Relaxed structures from a DFT study of these cases:
- an O vacancy with 2 N in place of 2 O beside it near the interface of amorphous Al2O3 on amorphous InGa3Zn2O8
- an O vacancy near the interface of amorphous Al2O3 on amorphous InGa3Zn2O8

They can include metastable forms and reference structures, such as a clean host or a free molecule. Learned potentials proposed many of the starting structures, and made any amorphous part.

A periodic cell (Al52Ga30In10N2O155Zn20, charge +1, net moment 1 μB), relaxed in r2SCAN:
269
Lattice="11 0 0 0 11 0 0 0 25.3497" pbc="T T T"
O 7.881 9.387 0.247
Ga 8.371 3.9 0.253
O 0.305 9.917 0.293
In 2.525 3.91 0.451
Zn 7.588 0.346 0.73
Zn 3.639 0.687 0.711
O 5.622 7.19 0.746
Ga 9.604 9.1 0.941
Ga 5.553 5.229 0.973
Ga 3.447 7.342 1.017
O 5.816 3.197 1.221
O 3.698 5.471 1.182
O 8.964 5.453 1.183
O 1.529 7.737 1.215
In 10.996 6.199 1.276
O 8.981 2.809 1.633
O 3.021 2.304 1.686
Zn 10.924 2.874 1.711
O 3.321 10.099 1.731
O 0.388 0.999 1.784
Zn 1.468 9.718 1.907
O 9.001 10.565 2.147
O 6.279 0.354 2.183
O 0.803 4.46 2.326
O 9.871 7.802 2.338
Ga 6.043 2.095 2.634
O 6.027 5.498 2.808
Zn 8.317 6.4 2.787
O 3.944 7.822 2.789
O 7.271 7.995 3.104
Ga 10.307 0.385 3.166
Zn 8.683 3.671 3.291
Ga 5.636 7.277 3.316
Ga 2.832 2.017 3.46
Ga 3.88 9.858 3.451
In 7.297 10.009 3.459
O 0.396 9.838 3.603
O 0.97 6.721 3.85
O 4.654 2.545 3.877
Zn 4.781 4.575 3.908
O 7.277 2.444 3.967
Ga 10.735 8.077 3.954
O 2.902 0.349 4.125
Ga 1.277 4.82 4.071
O 10.007 1.852 4.292
O 8.726 5.231 4.329
Zn 2.808 7.139 4.327
O 5.44 9.778 4.411
O 1.756 2.947 4.58
O 3.116 5.211 4.692
O 8.646 10.675 4.938
O 2.968 8.912 5.045
O 5.177 7.217 5.148
Zn 1.637 10.364 5.109
Ga 8.313 1.516 5.229
Ga 5.483 2.449 5.579
O 5.896 4.258 5.634
O 10.048 7.985 5.622
Zn 10.691 2.934 5.835
O 0.517 4.712 5.804
Ga 4.644 8.84 5.971
O 6.66 1.164 6.162
In 7.811 4.972 6.225
Zn 4.81 5.867 6.398
O 8.762 2.858 6.52
In 2.438 3.867 6.51
Zn 10.735 6.32 6.59
O 4.028 2.424 6.74
In 9.099 9.538 6.667
O 0.601 10.309 6.672
O 4.546 10.418 7.01
O 7.075 9.126 7.219
O 0.92 2.51 7.427
O 1.369 7.022 7.419
Ga 6.324 10.79 7.388
O 9.205 5.704 7.527
O 6.318 6.003 7.65
Zn 1.465 0.651 7.713
O 3.649 5.077 7.748
Ga 0.92 8.737 7.679
O 4.232 8.007 7.77
O 8.796 0.21 8.056
O 10.171 8.776 8.347
Ga 4.397 1.864 8.446
In 7.974 2.18 8.473
O 6.06 1.104 8.726
Zn 2.878 6.721 8.674
Ga 3.855 9.736 8.673
O 3.084 0.678 8.846
In 6.193 7.784 8.793
Ga 5.343 4.793 8.884
O 2.043 9.39 8.94
O 6.992 3.923 8.99
Ga 0.248 2.768 9.163
Zn 8.535 5.159 9.229
O 0.19 0.884 9.598
O 9.552 3.275 9.581
O 4.409 3.251 9.662
O 5.456 9.614 9.687
O 1.484 3.942 9.85
Ga 9.589 7.878 9.779
Ga 9.529 10.986 9.781
O 7.891 7.17 9.885
O 4.857 6.259 9.96
Zn 1.817 10.998 10.288
O 8.135 1.028 10.505
Zn 6.237 0.204 10.585
O 10.191 6.325 10.569
O 2.243 6.863 10.711
Ga 2.972 3.266 10.771
O 9.77 9.462 10.869
O 2.905 9.828 11.322
O 2.338 1.681 11.44
In 0.827 5.315 11.351
In 9.045 2.649 11.683
Ga 4.152 6.325 11.66
Zn 8.54 6.382 11.716
O 7.998 4.546 11.903
Ga 2.141 8.326 11.9
O 5.187 0.989 12.02
O 3.18 4.668 12.01
O 10.935 3.43 12.255
Zn 3.546 0.187 12.524
O 5.958 6.543 12.498
O 10.246 0.939 12.588
Ga 0.978 1.565 12.743
Ga 9.838 9.197 12.718
O 8.44 7.909 12.88
O 0.548 8.278 12.936
Al 6.721 4.984 13.009
O 3.487 7.528 12.957
Ga 6.062 1.941 13.29
O 7.867 1.892 13.309
O 5.544 3.711 13.286
O 0.398 5.557 13.413
O 1.845 0.054 13.512
Ga 6.657 8.147 13.48
O 6.497 9.946 13.708
Zn 3.647 3.981 13.758
O 1.725 2.782 13.966
Al 0.273 3.867 14.047
Ga 9.214 1 14.272
Al 0.597 7.047 14.269
O 9.653 10.092 14.299
N 7.36 5.721 14.596
Al 3.691 7.535 14.768
O 10.099 2.602 14.946
O 5.545 1.42 15.048
O 4.099 5.72 15.028
O 5.693 7.632 15.065
O 3.301 9.326 15.101
O 2.022 6.91 15.24
Al 1.928 10.498 15.152
Al 6.47 10.846 15.208
O 10.234 7.387 15.28
O 3.417 3.462 15.67
Al 5.766 5.814 15.702
Al 8.65 6.628 15.663
O 8.075 0.39 15.827
Al 9.874 9.102 15.789
Al 1.83 2.646 15.857
N 0.802 4.253 15.903
Al 2.458 5.269 15.913
O 8.204 8.359 16.041
O 2.225 0.965 16.085
O 0.564 9.757 16.08
Al 4.91 2.677 16.208
Al 9.991 3.647 16.462
O 5.919 4.124 16.452
O 5.718 9.873 16.461
O 8.987 5.144 16.579
Al 6.543 8.283 16.74
Al 4.059 9.405 16.713
O 8.26 2.826 16.989
O 6.768 6.436 17.131
O 4.16 7.698 17.061
Al 7.465 4.364 17.291
Al 8.072 1.168 17.446
O 2.674 5.386 17.649
O 4.418 1.893 17.67
O 2.902 10.201 17.655
Al 1.128 9.637 17.82
O 1.661 2.578 17.855
Al 2.754 1.01 17.991
Al 2.983 7.046 18.204
O 1.49 7.963 18.227
O 6.659 0.606 18.334
O 10.397 3.462 18.251
Al 1.293 4.383 18.324
O 10.318 9.127 18.281
O 9.51 0.809 18.44
O 6.927 8.574 18.454
O 0.16 5.727 18.579
O 1.005 0.248 18.665
Al 0.046 1.836 18.68
Al 7.341 6.858 18.89
O 7.676 4.782 19.002
Al 10.848 7.448 18.986
Al 9.553 5.065 19.102
O 9.082 6.86 19.077
Al 5.254 1.548 19.234
Al 6.489 10.079 19.413
Al 9.571 10.279 19.416
O 3.514 0.93 19.709
O 4.836 9.369 19.685
O 3.573 6.838 19.828
O 6.082 2.933 20.126
O 1.967 4.3 20.088
O 6.068 6.431 20.052
O 8.067 10.091 20.258
O 0.577 1.927 20.36
Al 6.223 4.711 20.544
Al 1.097 0.164 20.56
O 5.851 0.485 20.639
O 2.19 9.74 20.617
O 0.307 7.464 20.706
Al 5.032 7.84 20.665
Al 3.871 10.451 20.723
O 9.904 4.685 20.768
Al 3.046 5.525 20.853
O 10.526 10.395 20.858
Al 1.443 3.084 21.294
O 4.472 4.613 21.393
Al 6.679 1.841 21.499
Al 0.182 5.83 21.63
Al 1.839 8.16 21.575
O 6.391 8.554 21.624
O 3.715 8.254 21.909
Al 7.723 9.572 21.925
O 8.354 2.36 22
O 7.278 4.904 22.038
O 1.943 6.283 21.993
Al 8.945 4.215 22.205
O 1.147 0.395 22.345
O 2.811 2.465 22.277
O 0.584 4.043 22.456
O 4.039 10.949 22.509
Al 4.24 3.423 22.694
Al 10.734 10.194 22.66
O 9.884 6.045 22.824
O 9.207 9.066 22.762
O 7.215 0.103 22.88
O 5.733 2.49 22.858
Al 2.617 0.848 23.093
O 0.917 8.828 23.067
O 5.083 6.393 23.427
Al 8.545 1.363 23.486
Al 6.663 5.788 23.465
Al 4.308 7.922 23.51
Al 9.336 7.486 23.593
Al 5.491 10.812 23.558
O 10.05 0.497 23.913
O 9.345 3.772 23.969
Al 0.107 4.001 24.114
O 7.665 7.122 24.076
O 5.482 9.15 24.168
O 4.126 3.513 24.451
O 2.192 0.588 24.744
O 2.978 8.024 24.659
Al 5.781 2.618 24.786
O 6.71 4.588 24.836
Al 1.15 8.395 24.811
O 5.196 0.888 24.916
O 7.604 1.936 24.884
O 0.989 5.202 25.031
O 10.356 7.719 25.026
O 0.581 2.622 25.113
Al 6.67 8.21 25.105
Al 0.479 0.775 25.261

A periodic cell (Al52Ga30In10N2O155Zn20, charge +2), relaxed in r2SCAN:
269
Lattice="11 0 0 0 11 0 0 0 25.3497" pbc="T T T"
Ga 8.371 3.892 0.248
O 7.886 9.392 0.243
O 0.306 9.916 0.295
In 2.524 3.909 0.452
Zn 7.599 0.352 0.738
Zn 3.637 0.684 0.716
O 5.605 7.178 0.703
Ga 9.606 9.101 0.942
Ga 5.551 5.223 0.978
Ga 3.448 7.336 1.024
O 5.819 3.202 1.223
O 8.963 5.448 1.175
O 3.695 5.465 1.195
O 1.532 7.736 1.219
In 10.997 6.198 1.275
O 8.989 2.807 1.628
O 3.02 2.303 1.687
Zn 10.932 2.873 1.715
O 3.325 10.095 1.735
O 0.393 0.998 1.788
Zn 1.47 9.719 1.911
O 9.005 10.567 2.146
O 6.281 0.358 2.183
O 0.801 4.464 2.331
O 9.871 7.799 2.335
Ga 6.044 2.097 2.636
O 6.026 5.508 2.81
Zn 8.315 6.401 2.777
O 3.954 7.817 2.795
O 7.263 8 3.064
Ga 10.308 0.385 3.171
Zn 8.691 3.67 3.284
Ga 5.641 7.28 3.342
Ga 2.83 2.019 3.461
Ga 3.886 9.862 3.455
In 7.301 10.011 3.455
O 0.397 9.837 3.605
O 4.652 2.548 3.875
Zn 4.775 4.575 3.898
O 0.967 6.722 3.858
O 7.279 2.454 3.964
Ga 10.731 8.079 3.951
O 2.906 0.352 4.13
Ga 1.277 4.825 4.076
O 10.006 1.857 4.291
O 8.729 5.235 4.316
Zn 2.8 7.148 4.322
O 5.447 9.77 4.411
O 1.762 2.96 4.581
O 3.126 5.226 4.714
O 8.648 10.68 4.933
O 2.981 8.913 5.048
Zn 1.642 10.36 5.109
Ga 8.309 1.52 5.226
O 5.211 7.223 5.173
Ga 5.475 2.449 5.579
O 5.886 4.26 5.631
O 10.041 7.985 5.617
Zn 10.691 2.93 5.833
O 0.512 4.714 5.81
Ga 4.655 8.847 5.98
O 6.656 1.168 6.158
In 7.804 4.962 6.201
Zn 4.793 5.862 6.39
O 8.756 2.867 6.516
In 2.433 3.868 6.52
Zn 10.729 6.325 6.579
O 4.023 2.431 6.743
In 9.092 9.539 6.661
O 0.601 10.31 6.669
O 4.549 10.423 7.015
O 7.068 9.126 7.213
O 0.918 2.509 7.422
O 1.36 7.023 7.416
Ga 6.33 10.796 7.393
O 9.183 5.722 7.507
O 6.305 6.001 7.644
Zn 1.468 0.651 7.706
Ga 0.915 8.742 7.678
O 3.65 5.087 7.754
O 4.231 8.009 7.776
O 8.782 0.212 8.047
O 10.165 8.779 8.341
Ga 4.395 1.863 8.446
In 7.971 2.189 8.471
O 6.061 1.114 8.726
Zn 2.871 6.735 8.671
Ga 3.854 9.742 8.678
O 3.081 0.68 8.847
In 6.195 7.791 8.792
Ga 5.342 4.793 8.893
O 2.042 9.385 8.94
O 7.002 3.944 8.992
Ga 0.248 2.764 9.159
Zn 8.563 5.162 9.227
O 0.186 0.883 9.59
O 9.554 3.281 9.574
O 4.41 3.254 9.661
O 5.459 9.62 9.685
O 1.485 3.941 9.839
Ga 9.584 7.884 9.776
Ga 9.524 10.987 9.769
O 7.888 7.171 9.881
O 4.865 6.263 9.968
Zn 1.81 -0.001 10.285
O 8.135 1.033 10.497
O 10.181 6.311 10.54
Zn 6.238 0.207 10.585
O 2.245 6.86 10.702
Ga 2.97 3.264 10.766
O 9.768 9.465 10.861
In 0.82 5.312 11.336
O 2.906 9.834 11.316
O 2.336 1.683 11.44
In 9.043 2.643 11.678
Ga 4.134 6.321 11.656
Zn 8.538 6.378 11.71
O 8.009 4.542 11.921
Ga 2.14 8.331 11.886
O 5.188 0.989 12.019
O 3.172 4.666 12.008
O 10.937 3.421 12.243
Zn 3.545 0.19 12.52
O 5.963 6.536 12.491
O 10.244 0.932 12.58
Ga 0.972 1.565 12.738
Ga 9.844 9.208 12.708
O 3.483 7.529 12.948
O 8.454 7.908 12.87
O 0.55 8.28 12.921
Al 6.721 4.976 13.014
Ga 6.061 1.938 13.29
O 7.867 1.891 13.308
O 5.541 3.707 13.288
O 0.379 5.558 13.397
O 1.843 0.059 13.509
Ga 6.675 8.14 13.485
O 6.507 9.939 13.71
Zn 3.643 3.973 13.752
O 1.716 2.786 13.969
Al 0.26 3.868 14.029
Ga 9.212 0.995 14.265
Al 0.592 7.048 14.251
O 9.655 10.094 14.293
N 7.324 5.763 14.585
Al 3.678 7.534 14.755
O 10.103 2.595 14.937
O 5.544 1.415 15.048
O 4.093 5.724 15.021
O 5.686 7.641 15.068
O 3.294 9.322 15.096
Al 1.923 10.498 15.147
O 2.013 6.904 15.228
Al 6.472 10.842 15.207
O 10.231 7.396 15.262
Al 8.644 6.644 15.619
O 3.41 3.464 15.668
Al 5.753 5.816 15.705
O 8.077 0.388 15.827
Al 9.873 9.107 15.781
Al 1.825 2.641 15.857
N 0.792 4.257 15.889
Al 2.46 5.266 15.902
O 8.201 8.364 16.037
O 2.227 0.962 16.085
O 0.561 9.758 16.081
Al 4.905 2.675 16.201
Al 9.977 3.637 16.446
O 5.911 4.123 16.443
O 8.972 5.141 16.508
O 5.716 9.87 16.462
Al 6.544 8.282 16.742
Al 4.055 9.402 16.705
O 8.259 2.83 16.978
O 6.759 6.433 17.132
O 4.157 7.696 17.06
Al 7.461 4.371 17.27
Al 8.072 1.171 17.441
O 2.666 5.383 17.641
O 4.414 1.896 17.666
O 2.905 10.196 17.659
O 1.655 2.578 17.847
Al 1.127 9.637 17.819
Al 2.753 1.006 17.988
O 10.391 3.466 18.238
Al 2.98 7.042 18.199
O 1.488 7.959 18.227
O 6.658 0.609 18.328
Al 1.3 4.376 18.332
O 10.318 9.126 18.286
O 9.504 0.809 18.443
O 6.93 8.57 18.456
O 0.165 5.72 18.59
O 1.005 0.248 18.663
Al 0.04 1.835 18.677
Al 7.342 6.847 18.884
O 7.686 4.782 18.982
Al 10.846 7.447 18.978
Al 9.554 5.053 19.112
O 9.086 6.852 19.07
Al 5.252 1.555 19.229
Al 6.492 10.084 19.399
Al 9.568 10.277 19.418
O 3.513 0.933 19.705
O 4.848 9.361 19.701
O 3.577 6.831 19.82
O 6.083 2.933 20.127
O 1.971 4.292 20.088
O 6.074 6.426 20.054
O 8.06 10.083 20.262
O 0.573 1.927 20.357
Al 1.097 0.163 20.557
O 5.844 0.483 20.632
Al 6.216 4.706 20.552
O 2.198 9.741 20.62
O 0.301 7.458 20.706
Al 5.024 7.823 20.664
Al 3.88 10.463 20.722
O 9.903 4.675 20.775
Al 3.046 5.519 20.845
O 10.527 10.389 20.857
Al 1.444 3.076 21.297
O 4.47 4.613 21.398
Al 6.677 1.835 21.5
Al 0.175 5.817 21.64
Al 1.84 8.169 21.58
O 6.391 8.543 21.633
O 3.716 8.239 21.913
Al 7.726 9.576 21.934
O 8.352 2.356 21.995
O 7.277 4.899 22.038
O 1.937 6.289 21.974
Al 8.936 4.198 22.204
O 1.146 0.396 22.341
O 2.812 2.458 22.277
O 0.597 4.048 22.457
O 4.04 10.944 22.511
Al 4.239 3.417 22.696
Al 10.734 10.198 22.663
O 9.883 6.044 22.828
O 9.208 9.067 22.764
O 7.213 0.107 22.875
O 5.73 2.484 22.857
Al 2.616 0.842 23.095
O 0.918 8.828 23.067
O 5.094 6.403 23.398
Al 8.549 1.368 23.489
Al 6.674 5.787 23.467
Al 4.309 7.931 23.518
Al 9.341 7.488 23.596
Al 5.491 10.824 23.564
O 10.051 0.498 23.914
O 9.348 3.76 23.963
Al 0.11 3.997 24.115
O 7.667 7.127 24.075
O 5.492 9.155 24.159
O 4.129 3.522 24.451
O 2.193 0.581 24.746
O 2.978 8.02 24.662
Al 5.78 2.621 24.788
O 6.71 4.588 24.832
Al 1.152 8.396 24.815
O 5.191 0.894 24.921
O 7.602 1.938 24.884
O 0.99 5.202 25.03
O 10.36 7.719 25.027
O 0.586 2.621 25.114
Al 6.676 8.215 25.105
Al 0.481 0.774 25.267

A periodic cell (Al52Ga30In10N2O155Zn20, charge +3, net moment 1 μB), relaxed in r2SCAN:
269
Lattice="11 0 0 0 11 0 0 0 25.3497" pbc="T T T"
Ga 8.354 3.985 0.345
O 7.908 9.462 0.264
O 0.348 9.985 0.289
In 2.541 3.961 0.509
Zn 7.654 0.416 0.665
Zn 3.717 0.705 0.732
O 5.607 7.265 0.742
Ga 5.558 5.274 0.979
Ga 3.509 7.415 0.985
Ga 9.637 9.146 0.953
O 5.921 3.236 1.233
O 3.716 5.531 1.193
O 9.03 5.502 1.199
O 1.58 7.79 1.202
In 0.053 6.262 1.291
O 9.008 2.839 1.648
O 3.093 2.331 1.687
Zn 10.938 2.937 1.729
O 3.36 10.116 1.73
O 0.458 1.073 1.811
Zn 1.506 9.729 1.919
O 6.317 0.375 2.104
O 9.063 10.619 2.129
O 0.879 4.501 2.303
O 9.9 7.835 2.341
Ga 6.054 2.089 2.627
O 6.052 5.518 2.798
Zn 8.362 6.382 2.844
O 3.982 7.842 2.791
O 7.315 7.994 3.071
Ga 10.368 0.403 3.163
Ga 5.675 7.295 3.31
Ga 2.837 2.009 3.443
Zn 8.695 3.6 3.364
In 7.329 10.021 3.361
Ga 3.902 9.87 3.458
O 0.422 9.84 3.608
O 0.982 6.738 3.829
O 4.661 2.529 3.867
Zn 4.806 4.551 3.864
O 7.266 2.386 3.994
Ga 10.737 8.09 3.973
O 2.891 0.35 4.129
Ga 1.291 4.855 4.076
O 9.98 1.834 4.291
Zn 2.812 7.18 4.273
O 8.715 5.18 4.375
O 5.494 9.795 4.359
O 1.772 2.989 4.533
O 3.167 5.259 4.718
O 8.605 10.629 4.927
O 3.05 8.916 5.038
Zn 1.678 10.316 5.136
O 5.292 7.214 5.16
Ga 8.286 1.448 5.259
Ga 5.465 2.422 5.581
O 5.857 4.241 5.616
O 9.993 7.891 5.611
Zn 10.657 2.92 5.795
O 0.48 4.698 5.79
Ga 4.785 8.871 5.948
O 6.648 1.187 6.254
In 7.763 4.88 6.267
Zn 4.652 5.853 6.272
O 8.76 2.81 6.527
In 2.382 3.793 6.493
In 8.912 9.38 6.588
O 0.509 10.225 6.607
O 3.993 2.405 6.724
Zn 10.594 6.211 6.657
O 4.541 10.455 6.975
O 6.859 9.023 7.065
O 0.879 2.43 7.351
O 1.204 6.955 7.477
Ga 6.328 10.768 7.482
O 6.162 5.982 7.581
Zn 1.373 0.555 7.65
O 3.566 5.071 7.671
O 9.034 5.705 7.653
O 4.137 7.977 7.674
Ga 0.752 8.679 7.657
O 8.497 0.051 7.996
O 9.984 8.766 8.343
Ga 4.308 1.798 8.42
In 7.875 2.131 8.427
Ga 3.743 9.731 8.549
O 6.872 3.998 8.701
Zn 2.751 6.713 8.668
In 6.015 7.781 8.74
O 2.977 0.626 8.798
O 5.984 1.125 8.796
Ga 5.142 4.751 8.825
O 1.956 9.32 8.856
Ga 0.184 2.656 9.072
O 0.073 0.751 9.455
O 9.479 3.101 9.492
Zn 8.573 4.967 9.48
O 4.291 3.221 9.62
O 5.354 9.63 9.56
Ga 9.433 7.733 9.749
Ga 9.429 10.794 9.652
O 1.339 3.875 9.8
O 4.64 6.252 9.857
O 7.637 7.345 9.944
Zn 1.678 10.901 10.233
O 9.947 6.148 10.441
O 8.116 0.866 10.477
Zn 6.215 0.11 10.57
Ga 2.821 3.225 10.71
O 2.039 6.716 10.705
O 9.754 9.317 10.814
O 2.685 9.723 11.296
O 2.341 1.584 11.377
In 0.577 5.275 11.353
O 7.897 4.22 11.487
In 9.088 2.47 11.636
Ga 4.041 6.092 11.615
Zn 7.394 6.683 11.721
Ga 2.048 8.169 11.869
O 3.08 4.517 12.024
O 5.301 0.415 12.214
O 10.976 3.389 12.241
O 5.791 5.756 12.255
O 10.33 0.909 12.528
Zn 3.508 10.994 12.456
Al 6.607 4.227 12.644
Ga 9.847 9.011 12.618
Ga 1.04 1.536 12.719
O 3.54 7.466 12.803
O 8.255 7.948 12.924
O 0.5 8.153 12.977
O 5.45 3.021 13.152
O 7.947 1.857 13.379
O 1.877 0.052 13.538
O 0.203 5.554 13.494
Ga 6.208 1.267 13.567
Zn 3.668 3.527 13.628
O 1.802 2.749 13.96
Al 0.329 3.854 14.021
O 9.643 10.009 14.1
Ga 9.351 0.96 14.217
Ga 7.221 8.696 14.237
N 7.056 5.056 14.289
O 6.839 10.457 14.321
Al 0.479 7.017 14.414
Al 3.696 7.491 14.575
O 10.244 2.583 14.896
O 4.17 5.762 15.008
O 5.794 7.644 14.962
O 2.054 6.853 15.144
O 3.251 9.236 15.102
Al 1.965 10.535 15.171
O 5.827 1.476 15.459
Al 5.842 5.787 15.549
O 10.303 7.624 15.602
O 3.519 3.455 15.679
Al 2.591 5.248 15.842
Al 9.823 9.486 15.787
Al 1.929 2.643 15.866
N 0.921 4.246 15.907
Al 6.708 0.018 16.029
O 8.841 0.227 16.025
O 8.094 8.531 16.012
O 2.401 0.978 16.115
O 0.561 9.976 16.129
O 9.053 5.129 16.303
Al 4.978 2.727 16.373
Al 10.113 3.667 16.359
O 5.96 4.183 16.528
Al 8.938 6.906 16.515
O 5.609 9.788 16.565
Al 3.978 9.346 16.7
Al 6.282 8.166 16.83
O 8.417 2.809 16.892
O 6.966 6.433 16.93
Al 7.599 4.34 17.139
O 4.358 7.689 17.166
Al 8.502 1.204 17.487
O 2.786 5.41 17.603
O 2.938 10.196 17.718
O 7.065 0.288 17.831
O 4.471 1.93 17.86
O 1.766 2.611 17.889
Al 1.155 9.715 17.854
Al 2.802 1.001 18.043
O 1.579 7.991 18.134
O 10.489 3.509 18.197
Al 3.074 7.042 18.2
Al 1.421 4.422 18.268
O 9.173 6.923 18.367
O 10.427 9.232 18.4
O 6.872 8.421 18.486
O 0.283 5.759 18.603
O 1.089 0.337 18.697
O 9.647 0.955 18.734
Al 0.181 1.929 18.747
O 7.883 4.854 18.809
Al 7.373 6.715 18.814
Al 10.967 7.506 18.886
Al 9.69 5.01 18.981
Al 6.565 10.139 19.232
Al 4.991 1.8 19.54
Al 9.622 10.335 19.532
O 3.638 6.888 19.842
O 4.946 9.46 19.755
O 3.435 0.908 19.891
O 6.113 6.36 20.007
O 2.053 4.354 20.083
O 8.075 9.979 20.201
O 6.152 0.696 20.252
O 5.98 3.11 20.257
O 0.648 2.019 20.427
O 2.077 9.703 20.547
Al 1.136 0.249 20.601
Al 5.151 7.87 20.631
O 9.845 4.893 20.71
O 0.18 7.529 20.654
Al 6.055 4.784 20.798
Al 3.764 10.26 20.807
Al 3.022 5.63 20.881
O 10.533 10.538 20.961
Al 1.507 3.188 21.326
Al 6.797 1.79 21.569
O 4.391 4.745 21.555
Al 0.121 5.936 21.607
Al 1.734 8.234 21.573
O 6.47 8.409 21.698
O 3.735 8.433 21.852
Al 7.693 9.599 21.906
O 8.425 2.519 21.989
O 1.88 6.417 21.951
O 7.26 5.023 22.121
Al 8.942 4.392 22.184
O 1.246 0.409 22.373
O 2.825 2.569 22.359
O 0.55 4.157 22.413
O 4.097 0.036 22.455
O 7.064 0.169 22.645
Al 10.729 10.308 22.728
Al 4.26 3.492 22.797
O 9.186 9.174 22.811
O 5.763 2.564 22.858
O 9.83 6.089 22.851
Al 2.689 0.921 23.115
O 0.877 8.878 23.067
O 5.067 6.493 23.433
Al 6.659 5.924 23.536
Al 4.329 8.043 23.47
Al 5.52 10.89 23.537
Al 8.902 1.907 23.605
Al 9.33 7.581 23.625
O 10.15 0.679 23.949
O 9.401 3.723 23.975
Al 0.177 4.087 24.112
O 7.682 7.213 24.154
O 5.503 9.239 24.166
O 4.188 3.58 24.534
O 2.996 8.113 24.622
O 2.27 0.652 24.763
Al 5.834 2.659 24.797
Al 1.177 8.457 24.811
O 5.235 0.948 24.902
O 7.651 2.017 24.855
O 6.749 4.689 24.867
O 1.036 5.294 25.013
O 10.384 7.781 25.035
O 0.657 2.711 25.122
Al 6.67 8.312 25.142
Al 0.574 0.846 25.303
